Relaxed structures from a DFT study of the aqueous cleavage of the In-O bond of [In(OH)3-OSi(OH)3]⁻ (a cluster model of a silicate of In) by water; 3 further explicit waters, hydrolysis

They can include metastable forms and fragments. Learned potentials proposed many of the starting structures.

The reactants' complex (14 H, 1 In, 11 O and 1 Si atoms, charge -1, singlet), relaxed in B3LYP-D4 in a continuum of water:
27
pbc="F F F"
O 1.256 0.575 3.508
Si 0.542 -0.346 2.335
O -0.917 -0.74 2.972
O 1.511 -1.67 2.15
O 0.37 0.418 0.922
In -1.187 0.102 -0.495
O -2.591 -0.612 0.966
O -2.297 1.745 -1.158
O -0.857 -1.779 -1.367
O 2.514 0.12 -0.724
O -0.471 3.436 -2.04
O 1.522 -2.509 -0.465
O 0.294 0.799 -2.15
H 2.212 0.709 3.44
H -1.658 -0.709 2.282
H 1.536 -2.055 1.239
H -3.291 0.046 1.093
H -2.976 1.961 -0.502
H -1.518 -2.399 -1.027
H 2.433 -0.855 -0.787
H 1.843 0.328 -0.023
H -0.763 3.828 -2.876
H -1.263 2.932 -1.69
H 1.723 -3.417 -0.734
H 0.607 -2.298 -0.833
H 0.22 1.782 -2.224
H 1.205 0.607 -1.811

The products' complex (14 H, 1 In, 11 O and 1 Si atoms, charge -1, singlet), relaxed in B3LYP-D4 in a continuum of water:
27
pbc="F F F"
O -0.828 -1.836 -1.233
Si -0.85 -2.279 0.34
O -1.178 -3.886 0.443
O -2.061 -1.586 1.177
O 0.605 -1.968 1.034
In -0.762 1.983 -0.052
O -0.677 0.753 -1.748
O 1.08 1.798 0.905
O -1.334 3.916 -0.478
O 2.352 -0.345 -0.109
O 0.703 0.093 3.033
O 1.728 0.172 -2.775
O -2.187 1.026 1.127
H -0.788 -0.854 -1.445
H -0.493 -4.506 0.153
H -2.111 -0.575 1.174
H -1.35 1.022 -2.392
H 1.543 2.648 0.955
H 1.274 -1.413 0.532
H 2.225 -0.258 -1.082
H 1.961 0.493 0.258
H 0.855 0.79 2.351
H 0.605 -0.716 2.493
H -0.599 4.38 -0.909
H 1.608 -0.621 -3.319
H 0.81 0.416 -2.471
H -2.13 1.352 2.038
